Relaxed structures from a DFT study of these cases:
- an O vacancy with added NH near the interface of amorphous Al2O3 on amorphous InGaZnO4
- an O vacancy near the interface of amorphous Al2O3 on amorphous InGaZnO4

They can include metastable forms and reference structures, such as a clean host or a free molecule. Learned potentials proposed many of the starting structures, and made any amorphous part.

A periodic cell (Al52Ga20HIn20NO157Zn20, charge +2), relaxed in r2SCAN:
271
Lattice="11 0 0 0 11 0 0 0 25.6374" pbc="T T T"
Ga 8.362 3.726 0.301
O 7.562 9.475 0.262
O 0.32 9.884 0.267
In 2.591 3.914 0.472
Zn 6.983 0.274 0.678
Zn 3.574 0.519 0.704
O 5.734 7.164 0.731
In 9.424 9.081 1.018
Ga 5.813 5.278 1.053
In 3.602 7.474 1.111
O 5.89 3.215 1.182
O 8.961 5.295 1.174
In 10.954 6.123 1.19
O 1.421 7.679 1.172
O 9.193 2.597 1.539
O 3.92 5.266 1.451
Zn 0.101 2.864 1.575
O 0.496 0.941 1.747
O 3.119 2.203 1.675
O 3.409 9.787 1.653
Zn 1.51 9.594 1.86
O 0.957 4.458 2.195
O 6.002 0.382 2.449
O 9.62 7.58 2.535
O 8.858 10.586 2.467
Ga 5.874 2.2 2.641
O 6.342 5.412 2.926
Zn 8.467 5.86 3.003
Ga 10.439 0.265 3.075
O 4.201 7.534 3.147
Zn 9.181 2.889 3.415
Zn 4.391 4.767 3.36
Ga 2.805 2.005 3.454
O 0.453 9.707 3.545
In 4.281 9.757 3.561
O 7.368 2.338 3.8
O 0.919 6.691 3.764
O 4.598 2.738 3.917
Ga 10.665 8.01 4.006
Ga 0.985 4.834 4.059
In 7.387 10.765 4.051
O 2.986 0.351 4.184
O 9.741 4.575 4.154
Zn 2.721 7.092 4.322
In 6.014 7.088 4.297
O 6.105 9.158 4.287
O 1.577 2.978 4.395
O 10.146 1.396 4.497
H 7.136 2.936 4.584
O 3.011 5.17 4.623
O 8.01 6.733 4.948
Zn 1.657 10.214 5.067
O 2.97 8.81 5.16
O 8.708 10.036 5.498
Ga 5.309 2.174 5.624
O 6.287 0.663 5.701
O 6.404 3.685 5.701
Zn 0.22 2.738 5.75
O 10.57 8.1 5.822
O 0.69 4.919 6.046
In 8.851 4.976 6.005
O 5.044 6.768 6.146
In 9.735 0.5 6.506
In 2.686 4.138 6.466
In 8.578 8.19 6.576
O 3.86 2.284 6.667
O 0.828 10.76 6.751
N 7.119 4.169 6.933
Zn 0.308 6.617 6.868
O 9.683 2.631 6.966
In 3.91 8.28 6.968
Zn 2.547 0.904 7.282
O 1.42 2.596 7.326
Zn 5.695 5.474 7.428
O 4.09 10.371 7.371
O 9.346 6.33 7.56
O 1.752 7.724 7.648
In 6.289 10.781 7.616
O 6.967 8.758 7.769
O 4.034 4.529 8.007
Ga 0.808 9.328 7.967
O 8.329 0.443 8.081
In 7.929 2.611 8.332
O 5.958 1.851 8.547
Ga 4.308 2.725 8.604
O 10.102 9.117 8.658
In 0.101 3.132 8.88
O 4.253 8.275 9.073
O 3.284 1.155 9.181
Zn 8.363 5.647 9.205
O 6.198 5.974 9.309
Ga 3.869 10.189 9.298
O 1.951 9.772 9.398
O 10.893 1.139 9.477
O 9.183 3.914 9.478
Zn 2.277 7.58 9.613
In 6.348 8.18 9.725
O 5.717 10.388 9.785
O 1.619 3.96 10.015
In 9.285 10.988 9.979
Zn 1.577 0.542 10.143
Ga 10.019 8.006 10.207
O 8.319 7.237 10.33
O 4.5 3.431 10.392
Ga 4.8 5.278 10.393
O 0.492 6.967 10.383
Zn 6.074 1.261 10.518
O 8.008 1.581 10.502
O 3.294 6.402 10.727
Ga 2.817 3.062 11.209
O 9.792 9.483 11.337
In 1.141 5.358 11.63
O 2.114 1.456 11.695
In 9.07 2.815 11.809
O 3.402 9.386 11.786
O 5.478 5.953 12.038
Ga 4.25 7.526 11.971
O 5.914 8.511 11.971
Zn 7.572 6.364 12.094
O 5.2 1.236 12.207
O 10.858 3.7 12.224
O 8.089 4.58 12.398
Zn 4.989 10.349 12.442
O 2.799 4.3 12.536
O 10.071 1.063 12.764
Ga 0.893 1.275 13.046
Ga 9.816 9.046 13.151
O 8.326 7.837 13.256
Ga 2.291 9.134 13.296
O 0.543 8.306 13.402
Zn 4.32 4.93 13.46
O 3.259 7.378 13.48
O 0.502 5.645 13.635
Ga 5.897 2.059 13.664
O 7.761 2.208 13.699
Ga 6.706 8.492 13.813
O 1.536 10.771 13.879
O 5.847 3.861 14.002
Al 0.009 4.013 14.044
Al 7.712 4.099 14.061
O 6.238 10.241 14.072
O 0.966 2.549 14.315
Al 0.621 7.019 14.649
O 9.51 9.988 14.67
In 9.284 1.111 14.813
O 9.397 3.793 14.84
O 7.462 5.631 15.025
O 3.142 9.274 15.067
O 5.735 7.652 15.229
O 4.131 5.739 15.34
Al 3.647 7.548 15.318
O 5.3 1.49 15.357
O 10.211 7.278 15.65
Al 1.97 10.475 15.622
O 1.975 6.808 15.709
Al 6.164 10.976 15.684
O 3.067 3.443 15.815
Al 5.829 5.742 15.839
Al 1.404 2.552 16.067
O 0.65 4.296 16.069
Al 2.438 5.087 16.077
Al 8.64 6.534 16.061
O 7.802 0.366 16.224
Al 9.851 9.014 16.152
O 2.259 1.033 16.292
Al 4.594 2.806 16.403
O 8.181 8.288 16.363
O 0.522 9.684 16.36
O 10.538 1.899 16.471
Al 9.824 3.602 16.672
O 5.755 4.14 16.762
O 5.536 9.787 16.811
Al 6.52 8.26 16.95
O 8.928 5.171 17.19
O 8.08 2.835 17.253
O 3.955 7.7 17.291
O 6.656 6.428 17.373
Al 7.284 4.348 17.627
O 2.76 10.21 17.706
Al 7.901 1.182 17.79
O 2.52 5.245 17.846
O 4.314 1.977 17.924
Al 4.205 9.338 17.869
Al 2.656 1.091 18.135
O 1.547 2.604 18.057
Al 1.024 9.616 18.067
Al 2.743 6.903 18.343
O 10.329 3.537 18.503
O 10.178 9.118 18.488
Al 10.897 1.811 18.647
Al 1.168 4.327 18.643
O 1.388 7.986 18.579
O 6.493 0.56 18.663
O 6.749 8.529 18.732
O 0.877 0.22 18.839
O 9.331 0.833 18.76
O 0.134 5.772 18.902
Al 9.469 5.072 19.211
Al 7.215 6.814 19.158
O 7.473 4.772 19.336
O 8.956 6.863 19.331
Al 10.708 7.465 19.268
Al 5.132 1.552 19.474
Al 9.496 10.312 19.642
O 4.567 9.372 19.657
Al 6.398 10.001 19.804
O 3.358 0.93 19.89
O 3.476 6.76 19.949
O 1.911 4.251 20.341
O 5.97 6.418 20.376
O 0.464 1.926 20.459
O 6.003 2.83 20.473
O 8.015 10.186 20.521
Al 0.992 0.209 20.722
Al 6.177 4.65 20.793
Al 4.858 7.79 20.753
O 5.587 0.383 20.896
O 9.782 4.727 20.94
O 2.107 9.781 20.877
Al 3.786 10.522 20.948
O 0.12 7.505 21.004
Al 2.97 5.491 21.061
O 10.471 10.355 21.075
Al 1.332 3.009 21.473
O 6.208 8.804 21.497
O 4.4 4.604 21.666
Al 6.614 1.676 21.826
Al 0.066 5.801 21.798
Al 1.691 8.177 21.774
O 3.629 8.203 22.041
Al 7.617 9.624 22.146
O 1.829 6.282 22.156
O 8.289 2.343 22.264
O 7.217 4.859 22.311
Al 8.904 4.191 22.388
O 2.715 2.462 22.525
O 1.012 0.471 22.553
O 0.452 3.978 22.627
O 3.899 10.934 22.774
Al 4.168 3.382 22.927
Al 10.637 10.224 22.866
O 7.019 0.106 23.039
O 9.086 9.074 23.007
O 9.809 5.933 23.101
O 5.631 2.401 23.151
Al 2.493 0.847 23.314
O 0.799 8.848 23.296
Al 6.624 5.758 23.717
O 5.062 6.428 23.718
Al 4.165 7.889 23.662
Al 9.305 7.456 23.769
Al 5.375 10.814 23.762
Al 8.725 1.693 23.871
O 10.025 0.508 24.216
O 9.358 3.526 24.226
O 7.612 7.163 24.235
Al 0.141 3.925 24.317
O 5.362 9.113 24.296
O 4.101 3.495 24.708
O 2.856 8 24.814
O 2.197 0.493 24.981
Al 5.742 2.624 25.028
Al 1.073 8.364 25.025
O 6.758 4.603 25.108
O 7.532 1.95 25.19
O 1.02 5.133 25.238
O 10.297 7.636 25.245
Al 6.562 8.204 25.231
O 5.226 0.797 25.267
O 0.673 2.553 25.31
Al 0.485 0.708 25.49

A periodic cell (Al52Ga20HIn20NO157Zn20, charge +2), relaxed in r2SCAN:
271
Lattice="11 0 0 0 11 0 0 0 25.6374" pbc="T T T"
O 7.582 9.43 0.237
O 0.318 9.869 0.245
Ga 8.301 3.61 0.338
In 2.556 3.858 0.5
Zn 6.913 0.199 0.592
Zn 3.567 0.474 0.673
O 5.72 7.147 0.663
O 9 5.206 1.048
Ga 5.809 5.276 1.012
In 9.443 9.022 0.993
In 10.968 6.078 1.125
In 3.613 7.456 1.089
O 1.431 7.646 1.126
O 5.962 3.135 1.205
O 3.937 5.237 1.446
O 3.381 9.757 1.631
O 0.435 0.943 1.746
O 3.164 2.143 1.667
O 9.016 2.554 1.73
Zn 10.913 2.856 1.658
Zn 1.498 9.554 1.824
O 0.945 4.404 2.15
O 5.896 0.193 2.344
O 9.657 7.464 2.465
O 8.909 10.434 2.526
Ga 5.868 2.024 2.609
O 6.417 5.465 2.858
Zn 8.471 5.704 2.881
Ga 10.453 0.243 3.097
O 4.346 7.582 3.109
Zn 4.563 4.708 3.337
Ga 2.9 1.977 3.455
O 0.462 9.658 3.494
In 4.308 9.779 3.516
Zn 8.827 2.729 3.661
O 1.026 6.655 3.683
O 4.664 2.736 3.883
Ga 10.72 7.916 3.915
O 7.131 1.841 4.003
Ga 1.187 4.806 3.98
In 7.465 10.709 4.018
O 9.535 4.467 4.097
Zn 2.841 7.07 4.248
O 3.031 0.352 4.258
O 1.621 2.938 4.314
In 6.106 7.15 4.331
O 3.11 5.14 4.517
O 6.055 9.296 4.53
O 10.104 1.292 4.562
O 8.079 6.876 4.968
Zn 1.644 10.152 5.012
O 2.979 8.783 5.082
Ga 5.76 2.431 5.516
O 6.489 4.119 5.585
Zn 0.289 2.686 5.67
O 10.649 8.089 5.718
O 8.449 10.121 5.819
O 0.779 4.887 5.915
In 8.839 5.075 5.921
O 5.034 6.754 6.094
In 2.811 4.122 6.372
O 6.782 1.349 6.571
O 4.213 2.429 6.613
In 9.829 0.437 6.682
In 8.768 8.153 6.671
O 0.879 10.735 6.687
Zn 0.435 6.586 6.779
N 7.171 4.333 6.949
In 3.938 8.285 6.887
Zn 2.895 0.953 6.986
O 9.851 2.593 6.985
O 1.61 2.537 7.205
O 4.292 10.385 7.159
Zn 5.693 5.549 7.467
O 9.534 6.26 7.543
In 6.666 10.544 7.488
O 1.843 7.716 7.582
O 7.063 8.54 7.801
Ga 0.902 9.328 7.903
In 7.941 2.545 8.041
O 3.98 4.643 8.016
O 8.518 0.422 8.361
O 10.185 8.975 8.465
Ga 4.275 2.853 8.606
In 0.161 3.077 8.752
O 3.451 1.168 9.026
O 4.318 8.335 8.998
O 6.092 2.49 9.136
Zn 8.488 5.57 9.149
Ga 4.025 10.258 9.054
O 2.096 9.806 9.279
O 0.048 1.092 9.395
O 9.15 3.781 9.439
O 6.132 5.979 9.369
Zn 2.311 7.679 9.578
O 5.848 10.438 9.582
In 6.363 8.141 9.745
H 6.173 3.166 9.827
Zn 1.774 0.581 10.024
O 1.513 4.02 9.988
Ga 10.011 8.009 10.072
O 0.517 7.038 10.347
O 8.356 7.158 10.269
In 9.467 0.213 10.36
O 4.294 3.569 10.43
Ga 4.692 5.373 10.402
Zn 6.167 1.015 10.665
O 3.242 6.512 10.745
O 7.973 1.532 10.772
Ga 2.666 3.171 11.246
O 9.814 9.408 11.287
O 2.133 1.483 11.645
In 1.059 5.463 11.624
In 9.065 2.984 11.685
O 5.887 8.565 11.934
O 3.347 9.4 11.857
Zn 7.511 6.386 12.048
Ga 4.217 7.587 11.999
O 5.42 6 12.064
O 5.141 1.233 12.247
O 10.86 3.732 12.212
O 8.042 4.625 12.395
O 10.09 1.028 12.541
O 2.67 4.39 12.589
Zn 4.832 10.384 12.595
Ga 0.885 1.241 12.969
Ga 9.788 8.989 13.096
O 8.275 7.838 13.218
Ga 2.226 9.104 13.325
Zn 4.274 4.949 13.442
O 0.503 8.286 13.432
O 3.223 7.362 13.501
O 0.382 5.677 13.628
Ga 5.886 2.068 13.673
O 7.746 2.221 13.722
Ga 6.667 8.499 13.795
O 1.5 10.767 13.869
O 5.815 3.875 13.983
Al 10.994 4.016 14.039
Al 7.692 4.104 14.054
O 6.185 10.237 14.088
O 0.877 2.487 14.275
O 9.478 10.009 14.574
In 9.268 1.128 14.746
Al 0.562 7.003 14.684
O 9.373 3.791 14.822
O 7.436 5.63 15.018
O 3.085 9.26 15.084
O 5.694 7.647 15.21
O 4.097 5.726 15.347
Al 3.608 7.533 15.321
O 5.291 1.493 15.368
Al 1.917 10.471 15.622
O 1.935 6.787 15.715
O 10.15 7.294 15.666
Al 6.148 10.979 15.7
O 3.035 3.419 15.78
Al 5.801 5.73 15.816
Al 1.364 2.53 16.029
O 0.633 4.278 16.001
Al 2.415 5.064 16.06
Al 8.577 6.545 16.087
Al 9.784 9.045 16.072
O 7.804 0.34 16.206
O 2.231 1.026 16.277
O 8.124 8.328 16.32
O 10.501 1.887 16.435
Al 4.561 2.802 16.397
O 0.445 9.704 16.35
Al 9.784 3.584 16.648
O 5.723 4.139 16.758
O 5.488 9.787 16.805
Al 6.472 8.264 16.933
O 8.05 2.82 17.229
O 8.902 5.156 17.177
O 6.662 6.433 17.338
O 3.93 7.684 17.283
Al 7.259 4.329 17.613
O 2.705 10.196 17.685
Al 7.885 1.166 17.769
O 2.489 5.218 17.831
O 4.275 1.972 17.916
Al 4.152 9.329 17.854
O 1.511 2.595 18.035
Al 2.617 1.082 18.121
Al 0.965 9.604 18.059
Al 2.708 6.881 18.325
O 10.302 3.526 18.475
O 1.358 7.97 18.55
O 10.161 9.111 18.528
O 6.466 0.553 18.638
Al 10.87 1.804 18.644
Al 1.143 4.31 18.645
O 6.718 8.517 18.714
O 0.846 0.216 18.827
O 9.306 0.831 18.753
O 0.113 5.758 18.889
Al 7.192 6.806 19.14
Al 9.445 5.06 19.191
O 7.448 4.76 19.317
O 8.931 6.85 19.308
Al 10.684 7.454 19.259
Al 5.103 1.54 19.457
O 4.533 9.36 19.636
Al 9.471 10.314 19.645
Al 6.368 9.99 19.784
O 3.323 0.914 19.874
O 3.446 6.739 19.931
O 1.882 4.235 20.341
O 0.44 1.92 20.445
O 5.944 6.401 20.352
O 5.981 2.816 20.451
O 7.983 10.179 20.501
Al 0.966 0.2 20.709
Al 4.832 7.774 20.727
Al 6.158 4.633 20.777
O 5.556 0.371 20.875
O 9.765 4.709 20.917
O 2.072 9.762 20.853
Al 3.749 10.503 20.927
O 0.099 7.484 20.994
Al 2.951 5.472 21.052
O 10.438 10.364 21.08
Al 1.305 2.99 21.475
O 6.183 8.79 21.469
O 4.381 4.585 21.655
Al 6.595 1.667 21.804
Al 0.05 5.775 21.78
Al 1.67 8.16 21.755
O 3.607 8.191 22.015
O 1.809 6.261 22.146
Al 7.599 9.604 22.123
O 8.275 2.319 22.232
O 7.208 4.833 22.288
Al 8.899 4.164 22.373
O 0.999 0.468 22.534
O 2.696 2.46 22.523
O 0.403 3.936 22.627
O 3.865 10.916 22.751
Al 4.149 3.376 22.933
Al 10.623 10.217 22.862
O 7.001 0.091 23.008
O 9.064 9.05 22.988
O 5.617 2.394 23.135
O 9.797 5.9 23.085
Al 2.474 0.844 23.303
O 0.792 8.843 23.273
Al 4.164 7.873 23.629
Al 6.61 5.719 23.697
O 5.057 6.41 23.668
Al 9.296 7.428 23.739
Al 5.354 10.798 23.709
Al 8.719 1.675 23.839
O 10.013 0.489 24.202
O 9.32 3.484 24.218
O 7.609 7.118 24.212
Al 0.1 3.904 24.325
O 5.372 9.099 24.252
O 4.078 3.46 24.72
O 2.866 8.005 24.787
O 2.166 0.526 24.974
Al 5.728 2.61 25.019
Al 1.08 8.349 24.992
O 6.701 4.546 25.085
O 5.203 0.773 25.216
O 7.527 1.896 25.169
O 1.044 5.107 25.192
O 10.307 7.614 25.203
Al 6.567 8.181 25.182
O 0.581 2.557 25.377
Al 0.457 0.713 25.505

A periodic cell (Al52Ga20HIn20NO157Zn20, charge +2), relaxed in r2SCAN:
271
Lattice="11 0 0 0 11 0 0 0 25.6374" pbc="T T T"
O 7.574 9.479 0.23
O 0.277 9.919 0.243
Ga 8.297 3.738 0.298
In 2.578 3.953 0.482
Zn 6.946 0.251 0.69
Zn 3.55 0.544 0.665
O 5.722 7.179 0.68
Ga 5.694 5.293 1.073
O 8.971 5.319 1.077
In 10.947 6.145 1.139
In 3.576 7.51 1.079
O 1.388 7.72 1.139
In 9.411 9.091 1.056
O 5.858 3.239 1.179
O 3.842 5.381 1.333
O 3.099 2.212 1.635
O 9.069 2.68 1.636
Zn 10.978 2.897 1.632
O 3.341 9.824 1.59
O 0.406 0.978 1.742
Zn 1.466 9.647 1.842
O 0.908 4.484 2.18
O 5.837 0.312 2.369
O 9.625 7.532 2.542
O 8.78 10.617 2.463
Ga 5.782 2.139 2.582
O 6.393 5.551 2.896
Zn 8.456 5.786 2.925
Ga 10.354 0.32 3.081
O 4.291 7.71 3.082
Ga 2.829 2.032 3.422
Zn 8.828 2.89 3.529
O 0.377 9.736 3.488
In 4.259 9.895 3.483
O 1.059 6.733 3.749
O 7.114 2.149 3.877
O 4.58 2.715 3.906
Zn 4.964 4.708 3.959
Ga 1.33 4.885 3.957
Ga 10.727 7.987 3.964
In 7.372 10.94 4.131
O 2.901 0.38 4.16
In 6.05 7.364 4.237
O 9.284 4.572 4.3
Zn 2.897 7.123 4.296
O 1.622 3.01 4.36
O 10.078 1.482 4.489
O 6.015 9.414 4.458
O 3.191 5.181 4.566
Zn 1.577 10.213 5.014
O 7.889 6.944 5.081
O 2.932 8.864 5.108
Ga 5.712 2.403 5.504
O 8.767 10.072 5.476
Zn 0.067 2.959 5.64
O 6.113 4.254 5.656
O 10.635 8.13 5.775
O 0.818 4.88 5.884
O 6.597 0.884 5.959
In 8.226 5.061 5.995
O 4.949 6.886 6.014
In 2.744 3.956 6.317
In 9.763 0.543 6.497
O 4.136 2.29 6.585
In 8.668 8.279 6.622
Zn 0.34 6.544 6.669
O 0.808 10.73 6.725
In 3.83 8.338 6.925
Zn 2.724 0.878 7.092
O 1.476 2.453 7.135
O 9.733 2.6 7.077
Zn 5.365 5.443 7.2
O 4.128 10.396 7.334
O 9.489 6.314 7.389
O 1.737 7.683 7.585
In 6.331 10.809 7.68
O 7.012 8.792 7.798
N 7.556 4.46 7.945
Ga 0.782 9.283 7.887
O 3.881 4.466 8.017
O 8.419 0.378 8.16
Ga 4.365 2.667 8.537
O 6.048 1.86 8.643
In 8.101 2.497 8.563
H 6.889 4.996 8.557
O 10.083 9.026 8.609
In 0.299 2.947 8.79
Zn 8.971 5.464 9.046
O 4.184 8.296 9.046
O 3.286 1.135 9.129
O 5.797 6.055 9.109
Ga 3.86 10.19 9.253
O 1.926 9.706 9.351
O 10.946 1.043 9.548
Zn 2.209 7.572 9.553
In 6.294 8.084 9.627
O 9.555 3.765 9.712
O 5.682 10.37 9.818
O 1.686 3.839 10.034
In 9.331 10.895 10.007
Ga 9.963 7.897 10.134
Zn 1.634 0.442 10.156
O 8.316 6.991 10.174
Ga 4.599 5.247 10.258
O 0.419 6.832 10.302
O 4.516 3.386 10.35
Zn 6.079 1.257 10.538
O 8.051 1.504 10.582
O 3.147 6.385 10.742
Ga 2.891 2.95 11.203
O 9.744 9.339 11.303
In 1.197 5.296 11.586
O 2.18 1.355 11.712
In 9.183 2.77 11.794
O 3.408 9.351 11.783
O 5.433 5.888 11.898
Zn 7.541 6.262 11.938
Ga 4.228 7.497 11.917
O 5.922 8.434 11.918
O 5.214 1.207 12.221
O 10.945 3.651 12.29
O 8.16 4.531 12.384
Zn 5.039 10.3 12.359
O 2.86 4.214 12.522
O 10.127 1.012 12.755
Ga 0.946 1.215 13.054
Ga 9.815 8.913 13.11
O 8.318 7.721 13.19
Ga 2.323 9.105 13.299
Zn 4.381 4.907 13.392
O 0.575 8.26 13.372
O 3.305 7.338 13.47
O 0.599 5.606 13.608
Ga 5.947 2.027 13.655
O 7.811 2.174 13.721
Ga 6.713 8.415 13.752
O 1.553 10.717 13.909
O 5.902 3.841 13.95
Al 7.771 4.062 14.05
O 6.271 10.172 14.03
Al 0.085 4 14.1
O 1.012 2.498 14.314
Al 0.677 6.98 14.619
O 9.505 9.906 14.601
In 9.316 1.033 14.785
O 9.442 3.801 14.836
O 7.484 5.579 15.02
O 3.163 9.224 15.071
O 5.762 7.6 15.207
O 5.341 1.448 15.341
O 4.158 5.686 15.309
Al 3.686 7.503 15.299
O 10.239 7.225 15.589
Al 1.994 10.418 15.65
Al 6.193 10.916 15.64
O 2.011 6.773 15.704
O 3.096 3.398 15.815
Al 5.85 5.695 15.822
O 0.688 4.266 16.028
Al 8.676 6.478 16.026
Al 1.438 2.515 16.069
Al 2.481 5.049 16.059
Al 9.863 8.958 16.078
O 7.83 0.306 16.202
O 2.274 0.991 16.293
O 10.55 1.868 16.437
Al 4.617 2.749 16.394
O 8.216 8.223 16.355
O 0.506 9.648 16.358
Al 9.817 3.558 16.659
O 5.772 4.089 16.739
O 5.555 9.742 16.777
Al 6.544 8.214 16.927
O 8.091 2.8 17.23
O 8.945 5.141 17.186
O 3.982 7.655 17.276
O 6.656 6.382 17.364
Al 7.293 4.317 17.614
O 2.755 10.151 17.674
Al 7.908 1.141 17.763
O 2.523 5.212 17.834
Al 4.219 9.301 17.84
O 4.318 1.928 17.911
O 1.554 2.577 18.041
Al 2.657 1.049 18.131
Al 1.011 9.578 18.071
Al 2.756 6.873 18.321
O 10.338 3.508 18.481
O 10.196 9.088 18.528
O 6.5 0.527 18.64
Al 10.905 1.781 18.64
Al 1.18 4.293 18.639
O 1.386 7.938 18.553
O 9.342 0.802 18.734
O 6.768 8.499 18.707
O 0.895 0.201 18.818
O 0.135 5.735 18.914
Al 7.215 6.782 19.141
Al 9.461 5.031 19.214
O 7.484 4.737 19.324
O 8.961 6.828 19.33
Al 10.707 7.437 19.251
Al 5.134 1.515 19.46
O 4.569 9.342 19.627
Al 9.488 10.291 19.642
Al 6.398 9.967 19.787
O 3.352 0.893 19.875
O 3.475 6.736 19.934
O 1.897 4.232 20.337
O 5.963 6.388 20.346
O 0.459 1.913 20.438
O 5.994 2.805 20.448
O 8.008 10.176 20.511
Al 0.993 0.194 20.707
Al 4.857 7.764 20.74
Al 6.161 4.623 20.784
O 2.094 9.758 20.846
O 5.578 0.353 20.874
O 9.771 4.697 20.946
Al 3.782 10.487 20.939
Al 2.967 5.469 21.042
O 0.127 7.469 20.991
O 10.47 10.342 21.064
Al 1.315 2.989 21.475
O 6.209 8.78 21.46
O 4.388 4.579 21.64
Al 6.599 1.658 21.814
Al 0.057 5.757 21.82
Al 1.693 8.189 21.778
O 3.624 8.219 22.014
O 1.822 6.285 22.125
Al 7.6 9.616 22.138
O 8.267 2.334 22.242
O 7.191 4.854 22.299
Al 8.861 4.171 22.388
O 1.008 0.47 22.522
O 2.707 2.45 22.497
O 0.46 3.981 22.631
O 3.881 10.926 22.759
Al 4.152 3.369 22.917
Al 10.617 10.241 22.863
O 7 0.104 23.015
O 9.073 9.075 22.985
O 5.619 2.397 23.128
O 9.796 5.943 23.09
Al 2.479 0.847 23.302
O 0.778 8.857 23.27
O 5.03 6.432 23.637
Al 4.156 7.906 23.645
Al 6.588 5.755 23.711
Al 9.282 7.463 23.765
Al 5.36 10.826 23.751
Al 8.698 1.702 23.862
O 10.006 0.528 24.179
O 9.318 3.535 24.194
O 7.587 7.162 24.198
Al 0.102 3.934 24.324
O 5.367 9.12 24.262
O 4.068 3.48 24.686
O 2.832 8.044 24.771
O 2.146 0.537 24.962
Al 5.72 2.648 25.02
Al 1.05 8.402 25.015
O 6.7 4.599 25.093
O 5.207 0.814 25.238
O 7.513 1.954 25.187
O 1.004 5.151 25.203
O 10.271 7.669 25.231
Al 6.565 8.214 25.211
O 0.582 2.582 25.348
Al 0.442 0.748 25.499
